Relaxed structures: P-62m Pd2Ge(10-10) on P-3m1 Sc2C(0001)

5 cells of Pd2Ge(10-10) on 12 of Sc2C(0001), with [1-210] along [11-20]; the film is strained by −0.4% and −0.9% in the plane and +1.0% along its normal. The learned potential PET-MAD placed the film on the substrate, for up to three pairs of terminations. DFT then relaxed up to 6 Å on each side of the interface, with the rest of the substrate held and the rest of the film rigid, and the same atoms of each slab alone.

The interface (36 C, 30 Ge, 60 Pd and 72 Sc atoms), relaxed in r2SCAN+rVV10:
198
Lattice="-6.6444 0 0 0 -17.2628 0 0 0 40.32" pbc="T T F"
Sc -4.968 -16.311 7.363
Sc -1.646 -16.311 7.363
Sc -6.63 -13.434 7.363
Sc -3.307 -13.434 7.363
Sc -4.968 -10.557 7.363
Sc -1.646 -10.557 7.363
Sc -6.63 -7.68 7.363
Sc -3.307 -7.68 7.363
Sc -4.968 -4.803 7.363
Sc -1.646 -4.803 7.363
Sc -6.63 -1.926 7.363
Sc -3.307 -1.926 7.363
C -4.97 -14.393 8.527
C -1.648 -14.393 8.527
C -6.631 -11.515 8.527
C -3.309 -11.515 8.527
C -4.97 -8.638 8.527
C -1.648 -8.638 8.527
C -6.631 -5.761 8.527
C -3.309 -5.761 8.527
C -4.97 -2.884 8.527
C -1.648 -2.884 8.527
C -6.631 -0.007 8.527
C -3.309 -0.007 8.527
Sc -6.629 -15.351 9.796
Sc -3.306 -15.351 9.796
Sc -4.968 -12.474 9.796
Sc -1.645 -12.474 9.796
Sc -6.629 -9.597 9.796
Sc -3.306 -9.597 9.796
Sc -4.968 -6.72 9.796
Sc -1.645 -6.72 9.796
Sc -6.629 -3.843 9.796
Sc -3.306 -3.843 9.796
Sc -4.968 -0.965 9.796
Sc -1.645 -0.965 9.796
Sc -4.983 -16.304 12.817
Sc -1.661 -16.304 12.817
Sc -3.322 -13.427 12.817
Sc 0 -13.427 12.817
Sc -4.983 -10.55 12.817
Sc -1.661 -10.55 12.817
Sc -3.322 -7.672 12.817
Sc 0 -7.672 12.817
Sc -4.983 -4.795 12.817
Sc -1.661 -4.795 12.817
Sc -3.322 -1.918 12.817
Sc 0 -1.918 12.817
C -4.983 -14.386 14.052
C -1.661 -14.386 14.052
C -3.322 -11.508 14.052
C 0 -11.508 14.052
C -4.983 -8.631 14.052
C -1.661 -8.631 14.052
C -3.322 -5.754 14.052
C 0 -5.754 14.052
C -4.983 -2.877 14.052
C -1.661 -2.877 14.052
C -3.322 0 14.052
C 0 0 14.052
Sc -3.322 -15.345 15.287
Sc 0 -15.345 15.287
Sc -4.983 -12.468 15.287
Sc -1.661 -12.468 15.287
Sc -3.322 -9.59 15.287
Sc 0 -9.59 15.287
Sc -4.983 -6.713 15.287
Sc -1.661 -6.713 15.287
Sc -3.322 -3.836 15.287
Sc 0 -3.836 15.287
Sc -4.983 -0.959 15.287
Sc -1.661 -0.959 15.287
Sc -5.033 -10.499 18.39
Sc -1.7 -10.505 18.381
Sc -3.369 -7.603 18.392
Sc -0.052 -7.602 18.4
Sc -3.36 -13.387 18.504
Sc -0.033 -13.4 18.493
Sc -5.029 -4.734 18.515
Sc -1.695 -4.742 18.505
Sc -0.01 -1.874 18.549
Sc -1.684 -16.253 18.551
Sc -4.998 -16.24 18.567
Sc -3.349 -1.884 18.556
C -3.361 -11.428 19.607
C -0.032 -11.437 19.589
C -5.047 -8.577 19.567
C -1.717 -8.59 19.563
C -3.363 -5.736 19.64
C -6.643 -17.209 19.732
C -3.337 -17.197 19.712
C -5.038 -14.299 19.733
C -1.687 -14.324 19.734
C -0.039 -5.706 19.678
C -1.692 -2.864 19.729
C -5.019 -2.841 19.738
Sc -3.398 -9.529 20.801
Sc -5.02 -12.3 20.908
Sc -1.681 -12.336 20.892
Sc -0.092 -9.535 20.869
Sc -5.04 -6.77 20.87
Sc -1.647 -6.741 20.88
Sc -0.051 -15.3 21.023
Sc -3.374 -15.17 21.05
Sc -3.399 -3.917 21.014
Sc -0.052 -3.799 21.019
Sc -4.944 -0.918 21.02
Sc -1.656 -0.923 20.956
Pd -2.663 -16.839 23.022
Pd -2.985 -12.913 23.013
Pd -2.122 -9.628 22.983
Pd -3.024 -6.381 22.998
Pd -2.644 -2.365 23.017
Ge -5.143 -9.714 23.143
Pd -0.206 -7.611 23.187
Ge -5.315 -5.431 23.205
Ge -5.14 -16.425 23.258
Ge -5.303 -13.681 23.262
Pd -0.297 -11.687 23.27
Ge -5.102 -2.704 23.273
Pd -0.254 -0.977 23.418
Pd -0.898 -14.761 23.683
Pd -0.962 -4.521 23.651
Pd -3.895 -8.137 24.833
Pd -3.867 -11.169 24.882
Pd -3.696 -4.413 24.933
Pd -3.705 -14.853 24.952
Pd -3.975 -0.984 24.973
Ge -1.837 -12.879 25.217
Ge -1.851 -6.419 25.178
Ge -1.828 -16.599 25.298
Ge -1.823 -2.674 25.299
Pd -6.185 -9.653 25.446
Ge -1.927 -9.627 25.388
Pd -6.039 -6.124 25.521
Pd -6.061 -16.429 25.579
Pd -6.032 -13.123 25.581
Pd -6.055 -2.84 25.57
Pd -3.416 -13.024 27.137
Ge -5.237 -11.332 27.109
Ge -5.25 -7.919 27.072
Pd -3.414 -6.249 27.115
Ge -5.237 -1 27.136
Pd -1.111 -1.007 27.145
Pd -3.415 -16.564 27.2
Ge -5.147 -14.795 27.192
Pd -1.171 -14.787 27.197
Pd -1.134 -11.351 27.2
Pd -1.121 -7.901 27.173
Ge -5.151 -4.479 27.183
Pd -1.17 -4.476 27.194
Pd -3.421 -2.704 27.192
Pd -3.47 -9.617 27.251
Pd -6.068 -16.535 28.736
Pd -6.068 -13.082 28.736
Pd -6.068 -9.63 28.736
Pd -6.068 -6.177 28.736
Pd -6.068 -2.724 28.736
Ge -1.873 -16.535 29.106
Ge -1.873 -13.082 29.106
Ge -1.873 -9.63 29.106
Ge -1.873 -6.177 29.106
Ge -1.873 -2.724 29.106
Pd -3.851 -14.812 29.43
Pd -3.851 -11.359 29.43
Pd -3.851 -7.906 29.43
Pd -3.851 -4.454 29.43
Pd -3.851 -1.001 29.43
Pd -0.623 -14.809 30.668
Pd -0.623 -11.357 30.668
Pd -0.623 -7.904 30.668
Pd -0.623 -4.452 30.668
Pd -0.623 -0.999 30.668
Ge -5.251 -16.536 31.054
Ge -5.251 -13.084 31.054
Ge -5.251 -9.631 31.054
Ge -5.251 -6.178 31.054
Ge -5.251 -2.726 31.054
Pd -2.763 -16.536 31.43
Pd -2.763 -13.083 31.43
Pd -2.763 -9.631 31.43
Pd -2.763 -6.178 31.43
Pd -2.763 -2.726 31.43
Pd -4.584 -14.81 32.686
Pd -4.584 -11.357 32.686
Pd -4.584 -7.905 32.686
Pd -4.584 -4.452 32.686
Pd -4.584 -1 32.686
Pd -0.251 -16.536 32.943
Pd -0.251 -13.084 32.943
Pd -0.251 -9.631 32.943
Pd -0.251 -6.179 32.943
Pd -0.251 -2.726 32.943
Ge -2.008 -14.81 33.029
Ge -2.008 -11.357 33.029
Ge -2.008 -7.905 33.029
Ge -2.008 -4.452 33.029
Ge -2.008 -0.999 33.029

The strained slab of P-62m Pd2Ge(10-10) alone (30 Ge and 60 Pd atoms), relaxed in r2SCAN+rVV10:
90
Lattice="-6.6444 0 0 0 -17.2628 0 0 0 24" pbc="T T F"
Pd -2.811 -16.739 6.983
Pd -2.827 -12.903 6.977
Pd -2.786 -9.614 6.983
Pd -2.827 -6.351 6.976
Pd -2.812 -2.502 6.982
Ge -5.253 -16.446 7.332
Ge -5.265 -13.128 7.33
Ge -5.242 -9.622 7.332
Ge -5.265 -6.114 7.331
Ge -5.253 -2.799 7.331
Pd -0.495 -11.365 7.64
Pd -0.49 -7.879 7.641
Pd -0.667 -14.787 7.65
Pd -0.672 -4.456 7.651
Pd -0.447 -0.991 7.667
Pd -3.903 -14.8 8.863
Pd -4.052 -11.32 8.884
Pd -4.055 -7.923 8.887
Pd -3.901 -4.445 8.862
Pd -4.141 -0.991 8.871
Ge -1.931 -16.536 9.179
Ge -1.922 -13.043 9.178
Ge -1.948 -9.623 9.191
Ge -1.923 -6.199 9.178
Ge -1.931 -2.705 9.178
Pd -6.156 -16.442 9.663
Pd -6.141 -13.125 9.663
Pd -6.186 -9.623 9.674
Pd -6.141 -6.115 9.663
Pd -6.156 -2.802 9.663
Pd -3.442 -16.556 11.14
Pd -3.443 -13.057 11.139
Pd -3.443 -6.187 11.139
Pd -3.442 -2.688 11.14
Ge -5.268 -0.991 11.149
Pd -1.192 -0.991 11.138
Ge -5.192 -14.799 11.197
Pd -1.227 -14.796 11.232
Ge -5.242 -11.35 11.168
Pd -1.207 -11.361 11.184
Pd -3.444 -9.622 11.157
Ge -5.244 -7.893 11.168
Pd -1.207 -7.882 11.181
Ge -5.191 -4.444 11.198
Pd -1.227 -4.447 11.234
Pd -6.107 -16.526 12.735
Pd -6.107 -13.074 12.735
Pd -6.107 -9.621 12.735
Pd -6.107 -6.169 12.735
Pd -6.107 -2.716 12.735
Ge -1.913 -16.526 13.106
Ge -1.913 -13.074 13.106
Ge -1.913 -9.621 13.106
Ge -1.913 -6.169 13.106
Ge -1.913 -2.716 13.106
Pd -3.891 -14.803 13.429
Pd -3.891 -11.351 13.429
Pd -3.891 -7.898 13.429
Pd -3.891 -4.446 13.429
Pd -3.891 -0.993 13.429
Pd -0.662 -14.801 14.667
Pd -0.662 -11.348 14.667
Pd -0.662 -7.896 14.667
Pd -0.662 -4.443 14.667
Pd -0.662 -0.991 14.667
Ge -5.29 -16.528 15.053
Ge -5.29 -13.075 15.053
Ge -5.29 -9.623 15.053
Ge -5.29 -6.17 15.053
Ge -5.29 -2.717 15.053
Pd -2.802 -16.528 15.43
Pd -2.802 -13.075 15.43
Pd -2.802 -9.623 15.43
Pd -2.802 -6.17 15.43
Pd -2.802 -2.717 15.43
Pd -4.623 -14.802 16.686
Pd -4.623 -11.349 16.686
Pd -4.623 -7.896 16.686
Pd -4.623 -4.444 16.686
Pd -4.623 -0.991 16.686
Pd -0.291 -16.528 16.942
Pd -0.291 -13.075 16.942
Pd -0.291 -9.623 16.942
Pd -0.291 -6.17 16.942
Pd -0.291 -2.718 16.942
Ge -2.047 -14.801 17.028
Ge -2.047 -11.349 17.028
Ge -2.047 -7.896 17.028
Ge -2.047 -4.444 17.028
Ge -2.047 -0.991 17.028

The interface (36 C, 30 Ge, 60 Pd and 72 Sc atoms), relaxed in r2SCAN+rVV10:
198
Lattice="-6.6444 0 0 0 -17.2628 0 0 0 40.32" pbc="T T F"
Sc -4.968 -16.311 7.32
Sc -1.646 -16.311 7.32
Sc -6.63 -13.434 7.32
Sc -3.307 -13.434 7.32
Sc -4.968 -10.557 7.32
Sc -1.646 -10.557 7.32
Sc -6.63 -7.68 7.32
Sc -3.307 -7.68 7.32
Sc -4.968 -4.803 7.32
Sc -1.646 -4.803 7.32
Sc -6.63 -1.926 7.32
Sc -3.307 -1.926 7.32
C -4.97 -14.393 8.484
C -1.648 -14.393 8.484
C -6.631 -11.515 8.484
C -3.309 -11.515 8.484
C -4.97 -8.638 8.484
C -1.648 -8.638 8.484
C -6.631 -5.761 8.484
C -3.309 -5.761 8.484
C -4.97 -2.884 8.484
C -1.648 -2.884 8.484
C -6.631 -0.007 8.484
C -3.309 -0.007 8.484
Sc -6.629 -15.351 9.753
Sc -3.306 -15.351 9.753
Sc -4.968 -12.474 9.753
Sc -1.645 -12.474 9.753
Sc -6.629 -9.597 9.753
Sc -3.306 -9.597 9.753
Sc -4.968 -6.72 9.753
Sc -1.645 -6.72 9.753
Sc -6.629 -3.843 9.753
Sc -3.306 -3.843 9.753
Sc -4.968 -0.965 9.753
Sc -1.645 -0.965 9.753
Sc -4.983 -16.304 12.774
Sc -1.661 -16.304 12.774
Sc -3.322 -13.427 12.774
Sc 0 -13.427 12.774
Sc -4.983 -10.55 12.774
Sc -1.661 -10.55 12.774
Sc -3.322 -7.672 12.774
Sc 0 -7.672 12.774
Sc -4.983 -4.795 12.774
Sc -1.661 -4.795 12.774
Sc -3.322 -1.918 12.774
Sc 0 -1.918 12.774
C -4.983 -14.386 14.009
C -1.661 -14.386 14.009
C -3.322 -11.508 14.009
C 0 -11.508 14.009
C -4.983 -8.631 14.009
C -1.661 -8.631 14.009
C -3.322 -5.754 14.009
C 0 -5.754 14.009
C -4.983 -2.877 14.009
C -1.661 -2.877 14.009
C -3.322 0 14.009
C 0 0 14.009
Sc -3.322 -15.345 15.243
Sc 0 -15.345 15.243
Sc -4.983 -12.468 15.243
Sc -1.661 -12.468 15.243
Sc -3.322 -9.59 15.243
Sc 0 -9.59 15.243
Sc -4.983 -6.713 15.243
Sc -1.661 -6.713 15.243
Sc -3.322 -3.836 15.243
Sc 0 -3.836 15.243
Sc -4.983 -0.959 15.243
Sc -1.661 -0.959 15.243
Sc -4.99 -16.277 18.423
Sc -1.688 -16.291 18.408
Sc -3.346 -13.397 18.41
Sc -0.036 -13.409 18.385
Sc -5.008 -10.506 18.393
Sc -1.699 -10.521 18.396
Sc -3.333 -7.622 18.426
Sc -0.015 -7.623 18.413
Sc -1.678 -4.77 18.449
Sc -6.632 -1.892 18.431
Sc -4.952 -4.76 18.463
Sc -3.309 -1.889 18.471
C -0.015 -17.251 19.585
C -1.695 -14.36 19.593
C -5.014 -14.348 19.626
C -3.348 -11.482 19.64
C -0.025 -11.464 19.565
C -4.981 -8.603 19.599
C -1.707 -8.597 19.614
C -6.637 -5.738 19.617
C -3.328 -17.203 19.666
C -3.325 -5.715 19.669
C -1.659 -2.86 19.652
C -4.953 -2.821 19.666
Sc -0.055 -15.363 20.828
Sc -5.047 -12.434 20.799
Sc -0.065 -9.504 20.829
Sc -6.598 -3.822 20.797
Sc -3.343 -15.268 20.884
Sc -1.644 -12.443 20.881
Sc -3.342 -9.602 20.865
Sc -4.97 -6.749 20.911
Sc -1.666 -6.687 20.915
Sc -4.965 -0.875 20.922
Sc -1.693 -0.945 20.91
Sc -3.297 -3.811 21.026
Pd -0.481 -10.908 23.038
Pd -0.468 -14.037 23.055
Pd -0.281 -7.236 23.084
Pd -0.824 -3.796 23.112
Pd -0.33 -0.466 23.096
Ge -5.218 -15.933 23.196
Ge -5.211 -9.037 23.208
Ge -5.326 -5.307 23.254
Ge -5.329 -2.319 23.306
Pd -2.906 -1.929 23.317
Pd -2.7 -16.022 23.422
Pd -2.853 -12.505 23.382
Pd -2.702 -8.894 23.408
Pd -2.87 -5.72 23.371
Ge -5.266 -12.482 23.509
Ge -2.059 -14.207 25.104
Ge -2.069 -10.741 25.07
Pd -4.599 -7.305 25.14
Pd -4.605 -0.368 25.141
Pd -0.243 -15.893 25.218
Pd -4.577 -14.273 25.183
Pd -4.58 -10.689 25.194
Pd -0.242 -9.067 25.225
Ge -1.981 -7.27 25.159
Ge -2.168 -3.839 25.169
Ge -1.998 -0.416 25.156
Pd -0.257 -5.492 25.265
Pd -4.614 -3.843 25.255
Pd -0.26 -2.177 25.307
Pd -0.262 -12.463 25.399
Pd -2.892 -15.95 26.717
Pd -2.895 -12.47 26.701
Pd -2.89 -8.998 26.71
Pd -2.915 -5.605 26.732
Pd -2.915 -2.079 26.732
Ge -5.338 -15.938 27.126
Ge -5.335 -9.003 27.124
Ge -5.344 -5.604 27.146
Ge -5.299 -12.474 27.182
Ge -5.335 -2.085 27.161
Pd -0.771 -14.224 27.533
Pd -0.777 -10.72 27.542
Pd -0.72 -7.296 27.485
Pd -0.793 -3.847 27.544
Pd -0.725 -0.38 27.496
Pd -4.074 -14.199 28.673
Pd -4.074 -10.746 28.673
Pd -4.074 -7.294 28.673
Pd -4.074 -3.841 28.673
Pd -4.074 -0.389 28.673
Ge -2.006 -15.925 29.05
Ge -2.006 -12.473 29.05
Ge -2.006 -9.02 29.05
Ge -2.006 -5.567 29.05
Ge -2.006 -2.115 29.05
Pd -6.231 -15.925 29.461
Pd -6.231 -12.472 29.461
Pd -6.231 -9.02 29.461
Pd -6.231 -5.567 29.461
Pd -6.231 -2.114 29.461
Pd -3.596 -15.925 30.895
Pd -3.596 -12.472 30.895
Pd -3.596 -9.02 30.895
Pd -3.596 -5.567 30.895
Pd -3.596 -2.115 30.895
Ge -5.378 -14.198 31.072
Pd -1.285 -14.2 31.062
Ge -5.378 -10.745 31.072
Pd -1.285 -10.748 31.062
Ge -5.378 -7.293 31.072
Pd -1.285 -7.295 31.062
Ge -5.378 -3.84 31.072
Pd -1.285 -3.843 31.062
Ge -5.378 -0.388 31.072
Pd -1.285 -0.39 31.062
Pd -6.172 -15.924 32.643
Pd -6.172 -12.472 32.643
Pd -6.172 -9.019 32.643
Pd -6.172 -5.567 32.643
Pd -6.172 -2.114 32.643
Ge -1.993 -15.926 32.885
Ge -1.993 -12.473 32.885
Ge -1.993 -9.021 32.885
Ge -1.993 -5.568 32.885
Ge -1.993 -2.116 32.885
Pd -3.757 -14.199 33.08
Pd -3.757 -10.747 33.08
Pd -3.757 -7.294 33.08
Pd -3.757 -3.841 33.08
Pd -3.757 -0.389 33.08

The strained slab of P-62m Pd2Ge(10-10) alone (30 Ge and 60 Pd atoms), relaxed in r2SCAN+rVV10:
90
Lattice="-6.6444 0 0 0 -17.2628 0 0 0 23.04" pbc="T T F"
Pd -0.377 -14.195 6.558
Pd -0.382 -10.749 6.558
Pd -0.368 -7.292 6.556
Pd -0.387 -3.84 6.559
Pd -0.371 -0.392 6.556
Ge -5.269 -15.921 6.708
Ge -5.268 -12.469 6.713
Ge -5.269 -9.03 6.709
Ge -5.269 -5.554 6.71
Ge -5.268 -2.126 6.711
Pd -2.818 -15.921 6.987
Pd -2.819 -12.469 6.995
Pd -2.818 -9.032 6.988
Pd -2.819 -5.553 6.99
Pd -2.819 -2.127 6.993
Ge -2.01 -14.2 8.545
Pd -4.586 -7.294 8.532
Ge -2.011 -7.294 8.53
Pd -4.586 -0.39 8.539
Ge -2.01 -0.389 8.535
Pd -4.586 -14.199 8.552
Pd -4.586 -10.747 8.562
Ge -2.009 -10.746 8.552
Pd -4.586 -3.842 8.571
Ge -2.009 -3.842 8.557
Pd -0.225 -15.926 8.73
Pd -0.226 -12.473 8.735
Pd -0.225 -9.018 8.731
Pd -0.226 -5.569 8.732
Pd -0.226 -2.114 8.734
Pd -2.898 -15.929 10.144
Pd -2.897 -12.476 10.147
Pd -2.898 -9.012 10.144
Pd -2.898 -5.578 10.146
Pd -2.897 -2.107 10.147
Ge -5.313 -15.927 10.578
Ge -5.313 -12.474 10.58
Ge -5.313 -9.018 10.579
Ge -5.313 -5.572 10.579
Ge -5.313 -2.112 10.58
Pd -0.756 -14.201 10.952
Pd -0.758 -10.745 10.952
Pd -0.752 -7.295 10.951
Pd -0.76 -3.842 10.953
Pd -0.754 -0.387 10.951
Pd -4.06 -14.2 12.097
Pd -4.06 -10.747 12.097
Pd -4.06 -7.294 12.097
Pd -4.06 -3.842 12.097
Pd -4.06 -0.389 12.097
Ge -1.992 -15.926 12.474
Ge -1.992 -12.473 12.474
Ge -1.992 -9.021 12.474
Ge -1.992 -5.568 12.474
Ge -1.992 -2.116 12.474
Pd -6.217 -15.925 12.884
Pd -6.217 -12.473 12.884
Pd -6.217 -9.02 12.884
Pd -6.217 -5.567 12.884
Pd -6.217 -2.115 12.884
Pd -3.582 -15.925 14.319
Pd -3.582 -12.473 14.319
Pd -3.582 -9.02 14.319
Pd -3.582 -5.568 14.319
Pd -3.582 -2.115 14.319
Ge -5.364 -14.199 14.496
Pd -1.271 -14.201 14.486
Ge -5.364 -10.746 14.496
Pd -1.271 -10.748 14.486
Ge -5.364 -7.294 14.496
Pd -1.271 -7.296 14.486
Ge -5.364 -3.841 14.496
Pd -1.271 -3.843 14.486
Ge -5.364 -0.388 14.496
Pd -1.271 -0.391 14.486
Pd -6.158 -15.925 16.067
Pd -6.158 -12.472 16.067
Pd -6.158 -9.02 16.067
Pd -6.158 -5.567 16.067
Pd -6.158 -2.115 16.067
Ge -1.979 -15.927 16.309
Ge -1.979 -12.474 16.309
Ge -1.979 -9.021 16.309
Ge -1.979 -5.569 16.309
Ge -1.979 -2.116 16.309
Pd -3.743 -14.2 16.503
Pd -3.743 -10.747 16.503
Pd -3.743 -7.295 16.503
Pd -3.743 -3.842 16.503
Pd -3.743 -0.39 16.503

The interface (36 C, 30 Ge, 60 Pd and 72 Sc atoms), relaxed in r2SCAN+rVV10:
198
Lattice="-6.6444 0 0 0 -17.2628 0 0 0 40.32" pbc="T T F"
Sc -4.968 -16.311 7.239
Sc -1.646 -16.311 7.239
Sc -6.63 -13.434 7.239
Sc -3.307 -13.434 7.239
Sc -4.968 -10.557 7.239
Sc -1.646 -10.557 7.239
Sc -6.63 -7.68 7.239
Sc -3.307 -7.68 7.239
Sc -4.968 -4.803 7.239
Sc -1.646 -4.803 7.239
Sc -6.63 -1.926 7.239
Sc -3.307 -1.926 7.239
C -4.97 -14.393 8.403
C -1.648 -14.393 8.403
C -6.631 -11.515 8.403
C -3.309 -11.515 8.403
C -4.97 -8.638 8.403
C -1.648 -8.638 8.403
C -6.631 -5.761 8.403
C -3.309 -5.761 8.403
C -4.97 -2.884 8.403
C -1.648 -2.884 8.403
C -6.631 -0.007 8.403
C -3.309 -0.007 8.403
Sc -6.629 -15.351 9.672
Sc -3.306 -15.351 9.672
Sc -4.968 -12.474 9.672
Sc -1.645 -12.474 9.672
Sc -6.629 -9.597 9.672
Sc -3.306 -9.597 9.672
Sc -4.968 -6.72 9.672
Sc -1.645 -6.72 9.672
Sc -6.629 -3.843 9.672
Sc -3.306 -3.843 9.672
Sc -4.968 -0.965 9.672
Sc -1.645 -0.965 9.672
Sc -4.983 -16.304 12.694
Sc -1.661 -16.304 12.694
Sc -3.322 -13.427 12.694
Sc 0 -13.427 12.694
Sc -4.983 -10.55 12.694
Sc -1.661 -10.55 12.694
Sc -3.322 -7.672 12.694
Sc 0 -7.672 12.694
Sc -4.983 -4.795 12.694
Sc -1.661 -4.795 12.694
Sc -3.322 -1.918 12.694
Sc 0 -1.918 12.694
C -4.983 -14.386 13.928
C -1.661 -14.386 13.928
C -3.322 -11.508 13.928
C 0 -11.508 13.928
C -4.983 -8.631 13.928
C -1.661 -8.631 13.928
C -3.322 -5.754 13.928
C 0 -5.754 13.928
C -4.983 -2.877 13.928
C -1.661 -2.877 13.928
C -3.322 0 13.928
C 0 0 13.928
Sc -3.322 -15.345 15.163
Sc 0 -15.345 15.163
Sc -4.983 -12.468 15.163
Sc -1.661 -12.468 15.163
Sc -3.322 -9.59 15.163
Sc 0 -9.59 15.163
Sc -4.983 -6.713 15.163
Sc -1.661 -6.713 15.163
Sc -3.322 -3.836 15.163
Sc 0 -3.836 15.163
Sc -4.983 -0.959 15.163
Sc -1.661 -0.959 15.163
Sc -4.997 -16.297 18.327
Sc -1.686 -16.289 18.318
Sc -3.364 -13.41 18.331
Sc -0.02 -13.405 18.317
Sc -5.007 -4.79 18.326
Sc -1.701 -4.778 18.328
Sc -3.356 -1.904 18.336
Sc -0.015 -1.921 18.303
Sc -4.998 -10.541 18.373
Sc -1.7 -10.531 18.387
Sc -3.357 -7.67 18.405
Sc -0.025 -7.681 18.363
C -0.022 -17.235 19.505
C -4.992 -14.379 19.529
C -1.7 -14.384 19.483
C -0.027 -11.511 19.54
C -0.029 -5.751 19.487
C -5.012 -2.858 19.536
C -1.684 -2.853 19.513
C -3.358 -11.499 19.567
C -5.008 -8.631 19.605
C -1.683 -8.612 19.614
C -3.373 -5.718 19.581
C -3.357 -0.003 19.581
Sc -1.625 -0.958 20.707
Sc -3.351 -15.381 20.788
Sc -0.001 -15.262 20.777
Sc -5.032 -12.479 20.826
Sc -1.711 -12.525 20.765
Sc -0.015 -9.625 20.801
Sc -5.03 -6.68 20.84
Sc -1.689 -6.626 20.779
Sc -6.64 -3.86 20.785
Sc -3.361 -3.787 20.797
Sc -5.083 -0.949 20.812
Sc -3.343 -9.59 20.913
Ge -1.711 -14.612 23.005
Pd -6.604 -12.835 23.032
Ge -1.648 -4.393 22.975
Pd -0.03 -16.581 23.106
Ge -1.764 -11.083 23.081
Pd -6.602 -6.253 23.07
Pd -0.025 -2.372 23.063
Pd -4.477 -14.677 23.184
Pd -4.344 -11.066 23.162
Pd -4.277 -7.865 23.222
Ge -1.861 -7.823 23.249
Pd -4.572 -4.33 23.176
Pd -6.619 -9.361 23.369
Ge -1.915 -0.852 23.405
Pd -4.318 -0.844 23.382
Pd -2.674 -12.931 24.595
Pd -2.657 -16.199 24.74
Pd -2.701 -5.91 24.655
Pd -2.673 -2.809 24.677
Pd -2.612 -9.553 24.832
Ge -5.116 -16.356 25.066
Ge -5.098 -12.876 25.07
Ge -5.121 -6.152 25.088
Ge -5.122 -2.586 25.066
Ge -5.021 -9.508 25.179
Pd -0.385 -14.619 25.326
Pd -0.355 -4.341 25.305
Pd -0.459 -11.264 25.436
Pd -0.624 -7.679 25.575
Pd -0.642 -0.862 25.582
Pd -3.736 -0.868 26.63
Pd -3.785 -14.581 26.69
Pd -3.771 -11.283 26.699
Pd -3.738 -7.713 26.682
Pd -3.808 -4.326 26.711
Ge -1.771 -16.309 27.049
Ge -1.787 -12.959 26.97
Ge -1.793 -5.935 27.013
Ge -1.792 -2.656 27.019
Ge -1.743 -9.516 27.102
Pd -5.96 -16.376 27.376
Pd -6.013 -12.944 27.404
Pd -5.959 -9.479 27.403
Pd -5.992 -6.017 27.408
Pd -5.985 -2.582 27.383
Pd -1.077 -14.66 28.945
Pd -1.077 -11.207 28.945
Pd -1.077 -7.755 28.945
Pd -1.077 -4.302 28.945
Pd -1.077 -0.85 28.945
Pd -3.31 -16.384 28.994
Ge -5.09 -14.658 28.951
Pd -3.31 -12.932 28.994
Ge -5.09 -11.205 28.951
Pd -3.31 -9.479 28.994
Ge -5.09 -7.753 28.951
Pd -3.31 -6.027 28.994
Ge -5.09 -4.3 28.951
Pd -3.31 -2.574 28.994
Ge -5.09 -0.847 28.951
Pd -5.993 -16.386 30.474
Pd -5.993 -12.933 30.474
Pd -5.993 -9.48 30.474
Pd -5.993 -6.028 30.474
Pd -5.993 -2.575 30.474
Ge -1.784 -16.384 30.95
Ge -1.784 -12.932 30.95
Ge -1.784 -9.479 30.95
Ge -1.784 -6.027 30.95
Ge -1.784 -2.574 30.95
Pd -3.845 -14.659 31.253
Pd -3.845 -11.207 31.253
Pd -3.845 -7.754 31.253
Pd -3.845 -4.302 31.253
Pd -3.845 -0.849 31.253
Pd -0.405 -14.662 32.437
Pd -0.405 -11.21 32.437
Pd -0.405 -7.757 32.437
Pd -0.405 -4.305 32.437
Pd -0.405 -0.852 32.437
Ge -5.103 -16.384 32.801
Ge -5.103 -12.931 32.801
Ge -5.103 -9.478 32.801
Ge -5.103 -6.026 32.801
Ge -5.103 -2.573 32.801
Pd -2.661 -16.386 33.167
Pd -2.661 -12.933 33.167
Pd -2.661 -9.481 33.167
Pd -2.661 -6.028 33.167
Pd -2.661 -2.576 33.167
